Relaxed structures from a DFT study of a free-standing (110) film of 8 cation layers cut from tetragonal (P42/nmc) HfO2; indexed on a 3.6 × 3.6 × 5.2 Å cell, bare

They can include metastable forms, forms that only their symmetry keeps from distorting, and reference structures, such as a clean host or a free molecule. Many lattices were held, and may come from another functional. Learned potentials proposed many of the starting structures, and made any amorphous part.

A film (16 Hf and 32 O atoms), relaxed in r2SCAN+rVV10:
48
Lattice="5.0421 0 0 0 5.1571 0 0 0 34.3" pbc="T T F"
O 3.663 2.022 7.018
O 1.099 4.559 7.134
Hf 2.433 0.766 7.917
Hf 4.925 3.283 8.019
O 1.018 1.835 8.829
O 3.481 4.454 8.845
O 3.371 1.701 9.666
O 0.78 4.152 9.866
Hf 4.328 0.171 10.612
Hf 1.912 2.711 10.736
O 0.579 1.424 11.495
O 3.425 3.854 11.729
O 3.154 1.245 12.183
O 1.013 3.721 12.499
Hf 4.598 2.393 13.135
Hf 2.297 4.967 13.454
O 0.871 1.179 14.117
O 3.807 3.866 14.428
O 3.468 1.293 14.737
O 1.368 4.019 15.128
Hf 4.978 0.208 15.755
Hf 2.69 2.783 16.079
O 1.428 1.164 16.911
O 4.07 4.017 17.08
O 3.936 1.483 17.192
O 1.672 3.665 17.691
Hf 2.794 0.07 18.437
Hf 0.287 2.358 18.428
O 4.646 0.553 19.341
O 1.974 1.712 19.496
O 4.495 3.259 20.029
O 2.13 4.431 20.204
Hf 2.818 2.597 21.087
Hf 0.269 4.879 21.109
O 4.163 1.273 21.853
O 1.39 3.423 22.291
O 1.498 0.893 22.534
O 3.936 3.767 22.639
Hf 0.144 2.162 23.498
Hf 2.473 4.729 23.761
O 3.851 0.929 24.42
O 0.997 3.65 24.725
O 1.214 1.114 25.265
O 3.447 3.756 25.459
Hf 4.788 5.101 26.177
Hf 2.145 2.571 26.36
O 3.566 1.258 27.072
O 0.933 3.846 27.282

A film (16 Hf and 32 O atoms), relaxed in r2SCAN+rVV10:
48
Lattice="5.0421 0 0 0 5.1571 0 0 0 34.5" pbc="T T F"
O 1.09 2.857 6.985
O 3.571 0.076 7.253
Hf 2.336 1.597 7.881
Hf 4.9 4.019 8.125
O 1.083 0.344 8.685
O 3.812 2.431 9.036
O 1.321 2.764 9.57
O 4.055 4.809 9.983
Hf 0.201 1.272 10.459
Hf 2.731 3.57 10.849
O 1.525 0.01 11.297
O 3.784 1.973 11.788
O 1.235 2.402 12.151
O 3.509 4.364 12.668
Hf 2.315 0.843 13.086
Hf 4.842 3.103 13.51
O 0.983 4.733 13.918
O 3.772 1.516 14.465
O 1.284 1.966 14.761
O 4.073 3.903 15.321
Hf 0.21 0.388 15.718
Hf 2.73 2.64 16.149
O 1.553 4.281 16.544
O 3.802 1.056 17.11
O 1.246 1.511 17.39
O 3.495 3.443 17.956
Hf 2.318 5.084 18.351
Hf 4.838 2.179 18.782
O 0.975 3.821 19.179
O 3.764 0.601 19.739
O 1.276 1.051 20.035
O 4.065 2.991 20.581
Hf 0.206 4.621 20.99
Hf 2.733 1.724 21.414
O 1.539 3.359 21.833
O 3.813 0.165 22.349
O 1.264 0.594 22.712
O 3.523 2.557 23.202
Hf 2.317 4.154 23.651
Hf 4.847 1.295 24.041
O 0.993 2.914 24.518
O 3.727 4.96 24.929
O 1.236 0.136 25.464
O 3.965 2.223 25.815
Hf 0.148 3.705 26.376
Hf 2.712 0.97 26.619
O 1.477 2.492 27.247
O 3.958 4.867 27.515

A film (16 Hf and 32 O atoms), relaxed in r2SCAN+rVV10:
48
Lattice="5.0421 0 0 0 5.1571 0 0 0 34.3" pbc="T T F"
O 3.927 1.931 7.013
O 1.429 4.405 7.124
Hf 2.698 0.664 7.92
Hf 0.175 3.159 8.028
O 3.901 4.477 8.757
O 1.245 1.66 8.963
O 3.698 1.712 9.602
O 1.194 4.119 9.798
Hf 4.806 0.263 10.515
Hf 2.297 2.711 10.747
O 3.887 3.867 11.432
O 1.055 1.347 11.721
O 3.571 1.366 12.122
O 1.421 3.813 12.438
Hf 4.786 2.755 13.09
Hf 2.273 0.274 13.369
O 3.937 4.346 14.055
O 1.031 1.682 14.373
O 3.556 1.671 14.647
O 1.393 4.364 15.012
Hf 4.811 0.341 15.668
Hf 2.298 2.754 15.962
O 3.662 4.202 16.746
O 1.231 1.141 16.975
O 3.692 1.665 17.181
O 1.311 3.627 17.57
Hf 2.582 0.026 18.258
Hf 0.104 2.285 18.518
O 4.406 0.412 19.146
O 1.632 1.43 19.685
O 2.058 4.139 19.968
O 4.389 3.199 20.116
Hf 0.375 4.97 20.842
Hf 2.664 2.524 21.181
O 4.103 1.111 21.72
O 1.085 3.507 22.207
O 1.505 0.932 22.454
O 3.537 3.382 22.872
Hf 5.016 2.02 23.433
Hf 2.219 4.625 23.802
O 3.751 0.729 24.34
O 0.773 3.462 24.721
O 1.084 0.938 25.222
O 3.167 3.714 25.551
Hf 4.582 4.996 26.163
Hf 1.907 2.462 26.367
O 3.397 1.191 27.031
O 0.699 3.737 27.287

A film (16 Hf and 32 O atoms), relaxed in r2SCAN+rVV10 with its symmetry held:
48
Lattice="5.0421 0 0 0 5.1571 0 0 0 33.8" pbc="T T F"
O 3.781 1.287 7.009
O 1.262 3.87 7.009
Hf 2.521 0 7.949
Hf 0 2.579 7.937
O 1.251 1.289 8.875
O 3.791 3.868 8.875
O 3.773 1.289 9.558
O 1.269 3.868 9.558
Hf 0 0 10.484
Hf 2.521 2.579 10.591
O 1.293 1.148 11.581
O 3.749 4.009 11.581
O 3.744 1.444 12.047
O 1.298 3.713 12.047
Hf 2.521 0 13.088
Hf 0 2.579 13.106
O 1.297 1.5 14.242
O 3.745 3.657 14.242
O 3.756 1.032 14.487
O 1.286 4.125 14.487
Hf 2.521 2.579 15.591
Hf 0 0 15.678
O 1.261 1.058 16.9
O 3.782 1.582 16.9
O 1.261 3.575 16.9
O 3.782 4.099 16.9
Hf 2.521 0 18.122
Hf 0 2.579 18.209
O 3.807 1.032 19.313
O 1.235 4.125 19.313
O 1.224 1.5 19.558
O 3.818 3.657 19.558
Hf 0 0 20.712
Hf 2.521 2.579 20.694
O 3.819 1.444 21.753
O 1.223 3.713 21.753
O 1.228 1.148 22.219
O 3.814 4.009 22.219
Hf 0 2.579 23.209
Hf 2.521 0 23.316
O 3.79 1.289 24.242
O 1.252 3.868 24.242
O 1.27 1.289 24.925
O 3.772 3.868 24.925
Hf 0 0 25.851
Hf 2.521 2.579 25.863
O 3.783 1.287 26.791
O 1.259 3.87 26.791

A film (16 Hf and 32 O atoms), relaxed in r2SCAN+rVV10:
48
Lattice="5.0421 0 0 0 5.1571 0 0 0 33.9" pbc="T T F"
O 1.34 3.804 6.984
O 3.856 1.305 7.117
Hf 2.538 5.082 7.913
Hf 0.075 2.551 8.029
O 4.006 4.07 8.81
O 1.455 1.305 8.937
O 1.457 3.911 9.536
O 4.076 1.566 9.746
Hf 0.071 5.08 10.473
Hf 2.509 2.508 10.681
O 3.681 4.107 11.57
O 1.208 1.151 11.666
O 1.206 3.732 12.01
O 3.582 1.551 12.222
Hf 2.492 5.14 13.135
Hf 0.005 2.58 13.159
O 1.225 1.454 14.32
O 3.688 3.605 14.273
O 1.216 4.06 14.487
O 3.673 0.946 14.587
Hf 2.506 2.53 15.64
Hf 5.031 5.124 15.729
O 1.258 1.024 16.949
O 3.779 1.562 16.948
O 3.78 4.06 16.949
O 1.259 3.558 16.95
Hf 2.527 5.123 18.169
Hf 0.008 2.531 18.257
O 3.887 0.945 19.308
O 1.3 4.06 19.413
O 1.292 1.455 19.576
O 3.869 3.606 19.625
Hf 2.508 2.583 20.739
Hf 0.024 5.142 20.762
O 3.981 1.558 21.671
O 1.312 3.735 21.891
O 1.31 1.154 22.23
O 3.88 4.114 22.33
Hf 0.007 2.509 23.216
Hf 2.442 5.08 23.426
O 3.479 1.57 24.148
O 1.06 3.907 24.364
O 1.062 1.301 24.959
O 3.551 4.072 25.089
Hf 2.44 2.55 25.868
Hf 5.021 5.079 25.987
O 3.703 1.305 26.778
O 1.176 3.801 26.916
